Relaxed structures from a DFT study of interstitial H at the coincidence interface of IrAl(110) with Ta-terminated WC-type TaN(0001)

They can include metastable forms and reference structures, such as a clean host or a free molecule. Learned potentials proposed many of the starting structures, and made any amorphous part.

A periodic cell (Al54HIr54N48Ta64), relaxed in r2SCAN with the first 50 atoms held:
221
Lattice="8.9807 4.2335 0 -8.9807 8.4671 0 -0.5475 1.3397 24.128" pbc="T T T"
Ir -3.8 4.729 0.184
Ir -0.781 4.679 0.174
Ir 2.305 4.663 0.249
Al 0.721 6.828 0.224
Al 3.76 6.801 0.234
Al -5.242 6.853 0.241
Al -2.272 6.851 0.223
Ir -0.743 9.007 0.238
Ir 2.211 8.989 0.209
Al -2.178 2.548 0.258
Al 0.869 2.566 0.292
Al 3.873 2.607 0.28
Ir 5.349 4.683 0.311
Ir 8.356 4.711 0.299
Ir -6.637 8.971 0.268
Ir -3.69 8.994 0.253
Al -2.155 11.092 0.263
Al 0.787 11.089 0.253
N 6.431 4.882 20.532
N 3.621 5.139 20.525
N 0.834 5.423 20.512
N -1.95 5.707 20.502
N -4.744 5.977 20.511
N 5.324 7.54 20.527
N 2.542 7.819 20.501
N -0.244 8.087 20.492
N -3.048 8.346 20.498
N -5.87 8.606 20.514
N 1.433 10.465 20.53
N -1.383 10.711 20.544
N 0.279 13.097 20.529
N 1.943 2.751 20.558
N -0.867 3.027 20.556
N -4.211 10.957 20.553
Ta -1.684 7.385 21.946
Ta 0.398 1.987 22.042
Ta 4.907 4.146 22.007
Ta 2.093 4.402 21.99
Ta -0.686 4.708 21.983
Ta -3.432 4.993 21.979
Ta 6.559 6.486 22.028
Ta 3.816 6.78 21.996
Ta 1.089 7.094 21.966
Ta -4.498 7.653 21.966
Ta -7.346 7.911 21.991
Ta 2.78 9.493 21.986
Ta -0.026 9.739 22.005
Ta -2.857 9.975 22.02
Ta -5.717 10.211 22.03
Ta -1.227 12.38 22.002
Al -2.228 4.695 2.299
Al 0.777 4.698 2.304
Al 0.777 8.941 2.348
Al 3.76 8.933 2.321
Ir -0.696 2.581 2.403
Ir 2.31 2.576 2.433
Al 3.792 4.703 2.353
Al 6.8 4.705 2.393
Ir -6.694 6.837 2.422
Ir -3.713 6.831 2.39
Ir -0.727 6.819 2.366
Ir 2.268 6.819 2.366
Ir 5.274 6.82 2.384
Al -8.167 8.942 2.408
Al -5.178 8.946 2.398
Al -2.199 8.946 2.375
Ir -0.694 11.065 2.45
Ir -3.677 11.05 2.455
Al -2.202 2.589 4.484
Al 0.796 2.589 4.505
Al 3.794 2.588 4.526
Ir -3.703 4.706 4.471
Ir -0.709 4.703 4.468
Ir 2.286 4.703 4.485
Ir 5.284 4.706 4.513
Ir 8.279 4.707 4.535
Al -5.199 6.822 4.506
Al -2.208 6.819 4.48
Al 0.786 6.818 4.467
Al 3.781 6.82 4.47
Ir -6.688 8.938 4.539
Ir -3.695 8.934 4.529
Ir -0.705 8.934 4.508
Ir 2.285 8.938 4.488
Al -2.195 11.054 4.535
Al 0.792 11.056 4.528
Ir -0.705 2.584 6.608
Ir 2.287 2.587 6.629
Al -2.199 4.705 6.575
Al 0.793 4.706 6.584
Al 3.786 4.705 6.604
Al 6.774 4.702 6.635
Ir -6.695 6.821 6.633
Ir -3.699 6.824 6.603
Ir -0.702 6.825 6.581
Ir 2.293 6.822 6.578
Ir 5.286 6.818 6.588
Al -8.195 8.934 6.65
Al -5.2 8.936 6.646
Al -2.203 8.939 6.632
Al 0.796 8.94 6.612
Al 3.793 8.939 6.589
Ir -3.701 11.056 6.644
Ir -0.708 11.053 6.649
Al -2.202 2.595 8.739
Ir -3.677 4.701 8.66
Ir -0.696 4.716 8.658
Ir 2.295 4.722 8.685
Ir 5.269 4.716 8.727
Al -2.182 6.824 8.723
Al 0.815 6.83 8.704
Al 3.805 6.832 8.72
Ir -3.707 8.938 8.735
Ir -0.697 8.931 8.717
Ir 2.31 8.927 8.688
Al 0.776 2.589 8.764
Al 3.763 2.582 8.793
Ir 8.252 4.702 8.752
Al -5.19 6.821 8.766
Ir -6.713 8.935 8.753
Al -2.229 11.046 8.818
Al 0.776 11.049 8.815
Al -2.157 4.747 10.847
Al 0.799 4.763 10.792
Ir -3.63 6.801 10.808
Ir -0.619 6.827 10.825
Al 0.868 8.918 10.826
Al 3.875 8.961 10.836
Ir 2.217 2.641 10.9
Ir -0.751 2.661 10.873
Al 3.749 4.738 10.877
Al 6.709 4.733 10.899
Ir -6.681 6.783 10.874
Ir 2.348 6.853 10.857
Ir 5.293 6.88 10.872
Al -8.264 8.948 10.897
Al -5.224 8.917 10.885
Al -2.183 8.902 10.862
Ir -0.787 11.034 10.947
Ir -3.802 11.081 10.937
H 0.698 3.777 12.566
Ta -3.518 4.941 13.239
Ta 6.685 6.527 13.233
Ta 3.827 6.777 13.22
Ta 0.956 7.024 13.208
Ta -1.862 7.29 13.22
Ta -4.595 7.577 13.249
Ta 0.532 2.011 13.266
Ta 5.045 4.215 13.287
Ta 2.228 4.485 13.266
Ta -0.697 4.72 13.256
Ta -7.324 7.878 13.281
Ta 2.656 9.43 13.26
Ta -0.12 9.738 13.264
Ta -2.87 10.021 13.269
Ta -5.638 10.284 13.264
Ta -1.128 12.403 13.305
N 1.993 2.787 14.724
N -0.828 3.033 14.713
N 3.67 5.165 14.738
N 0.837 5.423 14.723
N -1.99 5.674 14.714
N -4.796 5.933 14.723
N 5.33 7.515 14.699
N 2.504 7.779 14.693
N -0.303 8.057 14.693
N -3.092 8.338 14.723
N -5.874 8.614 14.745
N 1.399 10.451 14.738
N -1.387 10.734 14.746
N -4.184 11.005 14.737
N 6.493 4.905 14.755
N -8.662 8.879 14.758
Ta 0.482 2.071 16.182
Ta 4.974 4.187 16.184
Ta 2.16 4.448 16.17
Ta -0.655 4.707 16.16
Ta -3.465 4.967 16.154
Ta 6.651 6.564 16.171
Ta 3.839 6.825 16.159
Ta 1.027 7.088 16.15
Ta -1.779 7.354 16.152
Ta -4.579 7.621 16.166
Ta -7.377 7.89 16.185
Ta 2.712 9.467 16.163
Ta -0.089 9.737 16.17
Ta -2.891 10.007 16.177
Ta -5.692 10.275 16.18
Ta -1.2 12.39 16.194
N 1.968 2.777 17.636
N -0.841 3.039 17.631
N 6.46 4.893 17.642
N 3.649 5.154 17.631
N 0.841 5.418 17.616
N -1.964 5.682 17.61
N -4.767 5.949 17.613
N 5.333 7.535 17.62
N 2.529 7.8 17.611
N -0.275 8.068 17.608
N -3.08 8.335 17.614
N -5.884 8.6 17.629
N -8.691 8.865 17.642
N 1.41 10.451 17.624
N -1.395 10.716 17.633
N -4.203 10.981 17.637
Ta 0.466 2.063 19.099
Ta 4.956 4.176 19.097
Ta 2.148 4.44 19.085
Ta -0.654 4.707 19.076
Ta -3.454 4.976 19.071
Ta 6.639 6.561 19.091
Ta 3.837 6.826 19.076
Ta 1.039 7.095 19.062
Ta -1.761 7.362 19.058
Ta -4.567 7.627 19.072
Ta -7.378 7.891 19.09
Ta 2.726 9.479 19.073
Ta -0.077 9.745 19.08
Ta -2.887 10.006 19.088
Ta -5.701 10.267 19.095
Ta -1.212 12.384 19.1

A periodic cell (Al54HIr54N48Ta64), relaxed in r2SCAN with the first 50 atoms held:
221
Lattice="8.9807 4.2335 0 -8.9807 8.4671 0 -0.5475 1.3397 24.128" pbc="T T T"
Ir -3.8 4.729 0.184
Ir -0.781 4.679 0.174
Ir 2.305 4.663 0.249
Al 0.721 6.828 0.224
Al 3.76 6.801 0.234
Al -5.242 6.853 0.241
Al -2.272 6.851 0.223
Ir -0.743 9.007 0.238
Ir 2.211 8.989 0.209
Al -2.178 2.548 0.258
Al 0.869 2.566 0.292
Al 3.873 2.607 0.28
Ir 5.349 4.683 0.311
Ir 8.356 4.711 0.299
Ir -6.637 8.971 0.268
Ir -3.69 8.994 0.253
Al -2.155 11.092 0.263
Al 0.787 11.089 0.253
N 6.431 4.882 20.532
N 3.621 5.139 20.525
N 0.834 5.423 20.512
N -1.95 5.707 20.502
N -4.744 5.977 20.511
N 5.324 7.54 20.527
N 2.542 7.819 20.501
N -0.244 8.087 20.492
N -3.048 8.346 20.498
N -5.87 8.606 20.514
N 1.433 10.465 20.53
N -1.383 10.711 20.544
N 0.279 13.097 20.529
N 1.943 2.751 20.558
N -0.867 3.027 20.556
N -4.211 10.957 20.553
Ta -1.684 7.385 21.946
Ta 0.398 1.987 22.042
Ta 4.907 4.146 22.007
Ta 2.093 4.402 21.99
Ta -0.686 4.708 21.983
Ta -3.432 4.993 21.979
Ta 6.559 6.486 22.028
Ta 3.816 6.78 21.996
Ta 1.089 7.094 21.966
Ta -4.498 7.653 21.966
Ta -7.346 7.911 21.991
Ta 2.78 9.493 21.986
Ta -0.026 9.739 22.005
Ta -2.857 9.975 22.02
Ta -5.717 10.211 22.03
Ta -1.227 12.38 22.002
Al -2.227 4.697 2.298
Al 0.779 4.7 2.304
Al 0.778 8.944 2.347
Al 3.761 8.936 2.32
Ir -0.695 2.583 2.403
Ir 2.312 2.578 2.433
Al 3.793 4.705 2.353
Al 6.801 4.708 2.394
Ir -6.693 6.84 2.421
Ir -3.712 6.834 2.389
Ir -0.726 6.822 2.365
Ir 2.269 6.822 2.366
Ir 5.275 6.822 2.384
Al -8.166 8.944 2.408
Al -5.177 8.949 2.398
Al -2.199 8.949 2.375
Ir -0.693 11.068 2.45
Ir -3.676 11.053 2.455
Al -2.2 2.592 4.484
Al 0.799 2.593 4.505
Al 3.796 2.592 4.527
Ir -3.701 4.71 4.47
Ir -0.706 4.707 4.467
Ir 2.289 4.708 4.485
Ir 5.285 4.71 4.515
Ir 8.281 4.712 4.536
Al -5.198 6.827 4.504
Al -2.205 6.824 4.479
Al 0.788 6.822 4.465
Al 3.783 6.824 4.469
Ir -6.686 8.943 4.539
Ir -3.693 8.94 4.528
Ir -0.703 8.939 4.507
Ir 2.286 8.943 4.485
Al -2.194 11.059 4.536
Al 0.793 11.061 4.527
Ir -0.7 2.589 6.608
Ir 2.29 2.594 6.631
Al -2.192 4.711 6.571
Al 0.801 4.712 6.581
Al 3.787 4.711 6.611
Al 6.776 4.708 6.636
Ir -6.693 6.828 6.631
Ir -3.696 6.831 6.599
Ir -0.698 6.832 6.579
Ir 2.296 6.828 6.577
Ir 5.288 6.824 6.587
Al -5.197 8.944 6.646
Al -2.2 8.946 6.631
Al 0.797 8.947 6.609
Al 3.792 8.946 6.581
Ir -3.699 11.062 6.646
Ir -0.706 11.06 6.649
Al -8.192 8.941 6.65
Ir -3.677 4.711 8.645
Al -2.195 2.602 8.738
Ir -0.681 4.724 8.652
Ir 2.293 4.73 8.695
Ir 5.272 4.723 8.729
Al -2.176 6.838 8.714
Al 0.819 6.835 8.709
Al 3.806 6.838 8.717
Ir -3.704 8.946 8.735
Ir -0.692 8.939 8.716
Ir 2.312 8.936 8.682
Al 0.783 2.599 8.769
Al 3.765 2.593 8.799
Ir 8.257 4.711 8.753
Al -5.187 6.831 8.761
Ir -6.709 8.946 8.754
Al -2.225 11.055 8.819
Al 0.781 11.058 8.814
Al -2.152 4.781 10.754
Ir -3.625 6.812 10.806
Ir -0.619 6.834 10.826
Al 0.873 8.93 10.827
Al 3.875 8.973 10.821
Ir 2.214 2.649 10.916
Ir -0.734 2.675 10.879
Al 3.747 4.747 10.882
Al 6.714 4.748 10.901
Al 0.802 4.752 10.86
Ir -6.669 6.79 10.873
Ir 2.353 6.869 10.855
Ir 5.293 6.897 10.862
Al -5.218 8.931 10.886
Al -2.174 8.912 10.861
Al -8.257 8.955 10.896
Ir -0.779 11.044 10.945
Ir -3.795 11.094 10.939
H -2.156 4.025 12.52
Ta 0.531 2.059 13.247
Ta -3.54 4.955 13.248
Ta 3.824 6.76 13.22
Ta 0.96 7.019 13.206
Ta -1.86 7.293 13.222
Ta -4.6 7.579 13.25
Ta 5.036 4.199 13.292
Ta 2.195 4.469 13.263
Ta -0.636 4.715 13.254
Ta 6.678 6.476 13.253
Ta -7.328 7.89 13.28
Ta 2.653 9.429 13.254
Ta -0.123 9.736 13.265
Ta -2.869 10.018 13.27
Ta -5.644 10.284 13.265
Ta -1.122 12.398 13.307
N 1.989 2.787 14.722
N -0.825 3.03 14.712
N 3.668 5.159 14.741
N 0.836 5.418 14.722
N -1.989 5.676 14.718
N -4.799 5.931 14.718
N 5.327 7.51 14.702
N 2.504 7.774 14.69
N -0.304 8.054 14.693
N -3.093 8.337 14.723
N -5.877 8.614 14.748
N 1.397 10.449 14.733
N -1.388 10.731 14.749
N -4.185 11.001 14.741
N 6.491 4.899 14.758
N -8.664 8.878 14.757
Ta 1.026 7.087 16.149
Ta 0.481 2.069 16.179
Ta 4.971 4.184 16.188
Ta 2.158 4.446 16.169
Ta -0.655 4.705 16.159
Ta -3.466 4.965 16.156
Ta 6.651 6.561 16.174
Ta 3.838 6.821 16.16
Ta -1.779 7.352 16.154
Ta -4.58 7.62 16.166
Ta -7.378 7.889 16.183
Ta 2.71 9.465 16.161
Ta -0.089 9.735 16.17
Ta -2.891 10.005 16.178
Ta -5.694 10.274 16.18
Ta -1.198 12.388 16.195
N 1.967 2.775 17.636
N -0.842 3.038 17.631
N 6.459 4.892 17.644
N 3.648 5.152 17.632
N 0.84 5.417 17.617
N -1.964 5.681 17.609
N -4.768 5.948 17.613
N 5.332 7.534 17.621
N 2.528 7.799 17.611
N -0.275 8.067 17.608
N -3.081 8.333 17.615
N -5.885 8.599 17.629
N -8.691 8.864 17.642
N 1.41 10.45 17.623
N -1.396 10.715 17.634
N -4.204 10.979 17.639
Ta 0.465 2.063 19.098
Ta 4.955 4.176 19.098
Ta 2.147 4.439 19.086
Ta -0.654 4.707 19.076
Ta -3.455 4.976 19.071
Ta 6.638 6.56 19.091
Ta 3.837 6.825 19.076
Ta 1.038 7.094 19.062
Ta -1.761 7.362 19.058
Ta -4.567 7.627 19.071
Ta -7.379 7.89 19.09
Ta 2.726 9.479 19.073
Ta -0.077 9.744 19.08
Ta -2.887 10.005 19.089
Ta -5.701 10.266 19.095
Ta -1.212 12.383 19.1

A periodic cell (Al54HIr54N48Ta64), relaxed in r2SCAN with the first 50 atoms held:
221
Lattice="8.9807 4.2335 0 -8.9807 8.4671 0 -0.5475 1.3397 24.128" pbc="T T T"
Ir -3.8 4.729 0.184
Ir -0.781 4.679 0.174
Ir 2.305 4.663 0.249
Al 0.721 6.828 0.224
Al 3.76 6.801 0.234
Al -5.242 6.853 0.241
Al -2.272 6.851 0.223
Ir -0.743 9.007 0.238
Ir 2.211 8.989 0.209
Al -2.178 2.548 0.258
Al 0.869 2.566 0.292
Al 3.873 2.607 0.28
Ir 5.349 4.683 0.311
Ir 8.356 4.711 0.299
Ir -6.637 8.971 0.268
Ir -3.69 8.994 0.253
Al -2.155 11.092 0.263
Al 0.787 11.089 0.253
N 6.431 4.882 20.532
N 3.621 5.139 20.525
N 0.834 5.423 20.512
N -1.95 5.707 20.502
N -4.744 5.977 20.511
N 5.324 7.54 20.527
N 2.542 7.819 20.501
N -0.244 8.087 20.492
N -3.048 8.346 20.498
N -5.87 8.606 20.514
N 1.433 10.465 20.53
N -1.383 10.711 20.544
N 0.279 13.097 20.529
N 1.943 2.751 20.558
N -0.867 3.027 20.556
N -4.211 10.957 20.553
Ta -1.684 7.385 21.946
Ta 0.398 1.987 22.042
Ta 4.907 4.146 22.007
Ta 2.093 4.402 21.99
Ta -0.686 4.708 21.983
Ta -3.432 4.993 21.979
Ta 6.559 6.486 22.028
Ta 3.816 6.78 21.996
Ta 1.089 7.094 21.966
Ta -4.498 7.653 21.966
Ta -7.346 7.911 21.991
Ta 2.78 9.493 21.986
Ta -0.026 9.739 22.005
Ta -2.857 9.975 22.02
Ta -5.717 10.211 22.03
Ta -1.227 12.38 22.002
Al -2.226 4.696 2.299
Al 0.779 4.7 2.304
Al 0.781 8.942 2.346
Al 3.763 8.934 2.321
Ir -0.694 2.582 2.403
Ir 2.312 2.578 2.431
Al 3.793 4.705 2.353
Al 6.801 4.708 2.393
Ir -6.691 6.838 2.42
Ir -3.71 6.832 2.389
Ir -0.725 6.82 2.365
Ir 2.27 6.82 2.366
Ir 5.276 6.821 2.384
Al -8.165 8.944 2.406
Al -5.176 8.947 2.396
Al -2.197 8.947 2.373
Ir -0.691 11.067 2.448
Ir -3.675 11.053 2.453
Al -2.199 2.592 4.485
Al 0.799 2.593 4.503
Al 3.798 2.592 4.524
Ir -3.698 4.707 4.472
Ir -0.704 4.705 4.469
Ir 2.291 4.706 4.485
Ir 5.287 4.71 4.514
Ir 8.283 4.711 4.533
Al -5.194 6.823 4.503
Al -2.202 6.82 4.479
Al 0.792 6.819 4.466
Al 3.786 6.822 4.471
Ir -6.684 8.941 4.535
Ir -3.691 8.937 4.523
Ir -0.698 8.936 4.503
Ir 2.291 8.94 4.486
Al -2.191 11.059 4.531
Al 0.797 11.059 4.524
Ir -0.699 2.589 6.609
Ir 2.291 2.593 6.626
Al -2.19 4.709 6.581
Al 0.799 4.709 6.589
Al 3.789 4.709 6.611
Al 6.779 4.707 6.635
Ir -6.689 6.825 6.627
Ir -3.69 6.826 6.598
Ir -0.694 6.826 6.579
Ir 2.3 6.824 6.578
Ir 5.292 6.822 6.592
Al -8.191 8.94 6.642
Al -5.195 8.941 6.635
Al -2.186 8.943 6.614
Al 0.804 8.943 6.608
Al 3.801 8.943 6.589
Ir -3.694 11.062 6.638
Ir -0.701 11.059 6.643
Al -2.192 2.604 8.745
Ir -3.668 4.709 8.666
Ir -0.685 4.72 8.668
Ir 2.294 4.727 8.696
Ir 5.277 4.722 8.731
Ir 8.261 4.711 8.75
Al -2.17 6.827 8.72
Al 0.822 6.83 8.708
Al 3.811 6.836 8.722
Ir -6.708 8.943 8.737
Ir -3.679 8.946 8.7
Ir -0.686 8.937 8.708
Ir 2.32 8.928 8.681
Al 0.784 2.598 8.769
Al 3.767 2.598 8.781
Al -5.186 6.822 8.758
Al -2.214 11.056 8.811
Al 0.78 11.054 8.805
Ir -3.627 6.827 10.804
Ir -0.614 6.836 10.82
Al 0.875 8.92 10.822
Al -5.146 8.951 10.754
Al 3.878 8.976 10.84
Ir 2.219 2.642 10.901
Ir -0.735 2.666 10.884
Al 0.797 4.743 10.869
Al 3.748 4.743 10.88
Al 6.721 4.749 10.899
Al -2.146 4.753 10.857
Ir -6.693 6.786 10.853
Ir 2.354 6.861 10.853
Ir 5.298 6.892 10.871
Al -8.255 8.947 10.898
Al -2.158 8.909 10.858
Ir -0.782 11.04 10.94
Ir -3.789 11.088 10.924
H -5.851 8.693 12.379
Ta 0.532 2.057 13.247
Ta -0.67 4.702 13.248
Ta -3.515 4.941 13.241
Ta 6.683 6.534 13.231
Ta 3.82 6.769 13.221
Ta 0.959 7.009 13.205
Ta -1.858 7.273 13.22
Ta 5.042 4.214 13.288
Ta 2.195 4.468 13.259
Ta -4.597 7.558 13.257
Ta -7.366 7.867 13.314
Ta 2.647 9.43 13.257
Ta -0.129 9.731 13.26
Ta -2.873 10.018 13.268
Ta -5.639 10.311 13.278
Ta -1.136 12.406 13.307
N 1.993 2.792 14.724
N -0.824 3.034 14.707
N 3.669 5.165 14.739
N 0.837 5.418 14.722
N -1.989 5.67 14.719
N -4.796 5.932 14.723
N 5.328 7.515 14.698
N 2.502 7.776 14.691
N -0.307 8.048 14.69
N -3.096 8.331 14.72
N 1.388 10.445 14.742
N -1.393 10.731 14.744
N -4.183 11.008 14.743
N 6.488 4.906 14.756
N -5.882 8.609 14.756
N -8.672 8.879 14.768
Ta 1.025 7.087 16.149
Ta 0.48 2.071 16.179
Ta 4.971 4.188 16.186
Ta 2.159 4.449 16.169
Ta -0.655 4.706 16.157
Ta -3.465 4.966 16.156
Ta 6.65 6.564 16.169
Ta 3.838 6.824 16.158
Ta -1.781 7.35 16.152
Ta -4.582 7.619 16.17
Ta -7.382 7.889 16.193
Ta 2.709 9.466 16.163
Ta -0.094 9.733 16.171
Ta -2.894 10.004 16.177
Ta -5.695 10.275 16.184
Ta -1.204 12.39 16.195
N 1.967 2.776 17.637
N -0.842 3.038 17.631
N 6.458 4.893 17.643
N 3.648 5.154 17.632
N 0.84 5.417 17.617
N -1.965 5.681 17.61
N -4.768 5.948 17.614
N 5.332 7.534 17.621
N 2.527 7.8 17.611
N -0.276 8.066 17.608
N -3.081 8.333 17.616
N -5.886 8.6 17.632
N -8.694 8.865 17.644
N 1.407 10.448 17.626
N -1.398 10.715 17.633
N -4.204 10.98 17.639
Ta 0.465 2.063 19.099
Ta 4.955 4.176 19.098
Ta 2.147 4.44 19.085
Ta -0.654 4.707 19.075
Ta -3.455 4.976 19.071
Ta 6.638 6.56 19.09
Ta 3.837 6.826 19.076
Ta 1.038 7.094 19.062
Ta -1.762 7.361 19.058
Ta -4.567 7.627 19.073
Ta -7.38 7.89 19.092
Ta 2.725 9.479 19.074
Ta -0.078 9.744 19.08
Ta -2.888 10.005 19.089
Ta -5.702 10.267 19.096
Ta -1.214 12.384 19.1

A periodic cell (Al54HIr54N48Ta64), relaxed in r2SCAN with the first 50 atoms held:
221
Lattice="8.9807 4.2335 0 -8.9807 8.4671 0 -0.5475 1.3397 24.128" pbc="T T T"
Ir -3.8 4.729 0.184
Ir -0.781 4.679 0.174
Ir 2.305 4.663 0.249
Al 0.721 6.828 0.224
Al 3.76 6.801 0.234
Al -5.242 6.853 0.241
Al -2.272 6.851 0.223
Ir -0.743 9.007 0.238
Ir 2.211 8.989 0.209
Al -2.178 2.548 0.258
Al 0.869 2.566 0.292
Al 3.873 2.607 0.28
Ir 5.349 4.683 0.311
Ir 8.356 4.711 0.299
Ir -6.637 8.971 0.268
Ir -3.69 8.994 0.253
Al -2.155 11.092 0.263
Al 0.787 11.089 0.253
N 6.431 4.882 20.532
N 3.621 5.139 20.525
N 0.834 5.423 20.512
N -1.95 5.707 20.502
N -4.744 5.977 20.511
N 5.324 7.54 20.527
N 2.542 7.819 20.501
N -0.244 8.087 20.492
N -3.048 8.346 20.498
N -5.87 8.606 20.514
N 1.433 10.465 20.53
N -1.383 10.711 20.544
N 0.279 13.097 20.529
N 1.943 2.751 20.558
N -0.867 3.027 20.556
N -4.211 10.957 20.553
Ta -1.684 7.385 21.946
Ta 0.398 1.987 22.042
Ta 4.907 4.146 22.007
Ta 2.093 4.402 21.99
Ta -0.686 4.708 21.983
Ta -3.432 4.993 21.979
Ta 6.559 6.486 22.028
Ta 3.816 6.78 21.996
Ta 1.089 7.094 21.966
Ta -4.498 7.653 21.966
Ta -7.346 7.911 21.991
Ta 2.78 9.493 21.986
Ta -0.026 9.739 22.005
Ta -2.857 9.975 22.02
Ta -5.717 10.211 22.03
Ta -1.227 12.38 22.002
Al -2.227 4.696 2.298
Al 0.779 4.699 2.304
Al 0.778 8.942 2.346
Al 3.762 8.934 2.319
Ir -0.695 2.582 2.403
Ir 2.312 2.577 2.432
Al 3.792 4.704 2.353
Al 6.801 4.707 2.394
Ir -6.693 6.838 2.421
Ir -3.711 6.832 2.388
Ir -0.726 6.82 2.365
Ir 2.269 6.82 2.365
Ir 5.275 6.821 2.383
Al -8.166 8.943 2.408
Al -5.178 8.947 2.397
Al -2.199 8.947 2.373
Ir -0.693 11.066 2.449
Ir -3.676 11.052 2.454
Al -2.2 2.59 4.483
Al 0.799 2.591 4.505
Al 3.795 2.591 4.526
Ir -3.7 4.707 4.469
Ir -0.705 4.705 4.467
Ir 2.288 4.705 4.485
Ir 5.285 4.709 4.513
Ir 8.281 4.71 4.534
Al -5.197 6.824 4.502
Al -2.205 6.82 4.477
Al 0.789 6.819 4.463
Al 3.783 6.821 4.469
Ir -6.686 8.941 4.538
Ir -3.693 8.937 4.527
Ir -0.704 8.937 4.504
Ir 2.287 8.94 4.483
Al -2.194 11.058 4.534
Al 0.794 11.059 4.524
Ir -0.7 2.586 6.609
Ir 2.289 2.591 6.63
Al -2.189 4.706 6.572
Al 0.796 4.707 6.588
Al 3.785 4.708 6.61
Al 6.776 4.706 6.635
Ir -6.692 6.824 6.627
Ir -3.694 6.826 6.597
Ir -0.698 6.827 6.577
Ir 2.295 6.825 6.575
Ir 5.289 6.821 6.586
Al -8.19 8.938 6.649
Al -5.197 8.941 6.644
Al -2.2 8.944 6.628
Al 0.794 8.943 6.6
Al 3.797 8.941 6.581
Ir -3.699 11.062 6.642
Ir -0.706 11.059 6.645
Ir -3.667 4.703 8.649
Al -2.195 2.6 8.742
Ir -0.688 4.717 8.666
Ir 2.292 4.723 8.694
Ir 5.273 4.721 8.728
Al -2.165 6.83 8.707
Al 0.817 6.826 8.706
Al 3.805 6.828 8.711
Ir -3.701 8.95 8.727
Ir -0.691 8.937 8.711
Ir 2.306 8.93 8.669
Al 0.782 2.595 8.77
Al 3.765 2.589 8.796
Ir 8.257 4.709 8.752
Al -5.184 6.829 8.751
Ir -6.708 8.943 8.752
Al -2.223 11.052 8.817
Al 0.777 11.057 8.807
Al 3.85 8.927 10.746
Ir -3.598 6.803 10.764
Ir -0.613 6.835 10.822
Al 0.872 8.921 10.823
Ir 2.217 2.643 10.913
Ir -0.74 2.664 10.884
Al -2.147 4.746 10.857
Al 0.793 4.739 10.867
Al 3.745 4.74 10.881
Al 6.713 4.742 10.895
Ir -6.681 6.784 10.851
Ir 2.346 6.854 10.851
Ir 5.292 6.885 10.872
Al -5.206 8.92 10.887
Al -2.172 8.909 10.857
Al -8.257 8.955 10.896
Ir -0.778 11.039 10.947
Ir -3.794 11.088 10.935
H -4.844 5.848 12.3
Ta 0.532 2.064 13.248
Ta -0.666 4.703 13.249
Ta 6.684 6.533 13.234
Ta 3.82 6.765 13.221
Ta 0.954 7.011 13.208
Ta -1.861 7.28 13.219
Ta 5.041 4.212 13.289
Ta 2.194 4.467 13.263
Ta -3.514 4.94 13.252
Ta -4.601 7.596 13.276
Ta -7.328 7.89 13.28
Ta 2.653 9.425 13.269
Ta -0.129 9.736 13.26
Ta -2.874 10.021 13.265
Ta -5.642 10.291 13.263
Ta -1.124 12.414 13.302
N 1.993 2.791 14.723
N -0.824 3.034 14.71
N 3.668 5.165 14.739
N 0.835 5.419 14.724
N -1.988 5.671 14.72
N -4.797 5.934 14.749
N 5.331 7.515 14.701
N 2.5 7.774 14.695
N -0.308 8.053 14.689
N -3.095 8.338 14.726
N 1.393 10.448 14.733
N -1.389 10.735 14.742
N -4.184 11.006 14.738
N 6.492 4.907 14.754
N -5.876 8.617 14.754
N -8.663 8.881 14.755
Ta 1.025 7.086 16.15
Ta 0.482 2.071 16.178
Ta 4.973 4.188 16.184
Ta 2.159 4.449 16.169
Ta -0.654 4.706 16.159
Ta -3.464 4.967 16.162
Ta 6.652 6.564 16.17
Ta 3.838 6.824 16.16
Ta -1.78 7.352 16.154
Ta -4.58 7.622 16.176
Ta -7.379 7.889 16.184
Ta 2.708 9.465 16.168
Ta -0.092 9.735 16.168
Ta -2.891 10.008 16.176
Ta -5.694 10.277 16.181
Ta -1.199 12.391 16.191
N 1.967 2.776 17.637
N -0.841 3.038 17.631
N 6.46 4.893 17.642
N 3.649 5.155 17.631
N 0.84 5.417 17.617
N -1.964 5.682 17.612
N -4.768 5.949 17.618
N 5.332 7.534 17.623
N 2.527 7.8 17.613
N -0.276 8.068 17.608
N -3.08 8.335 17.617
N -5.886 8.601 17.631
N -8.692 8.865 17.641
N 1.408 10.451 17.625
N -1.396 10.717 17.632
N -4.203 10.981 17.638
Ta 0.466 2.063 19.098
Ta 4.955 4.177 19.097
Ta 2.148 4.44 19.085
Ta -0.654 4.707 19.076
Ta -3.454 4.976 19.073
Ta 6.639 6.56 19.091
Ta 3.837 6.826 19.076
Ta 1.038 7.095 19.062
Ta -1.761 7.362 19.059
Ta -4.567 7.628 19.074
Ta -7.379 7.891 19.09
Ta 2.726 9.479 19.075
Ta -0.078 9.745 19.08
Ta -2.887 10.006 19.088
Ta -5.701 10.267 19.095
Ta -1.213 12.384 19.099
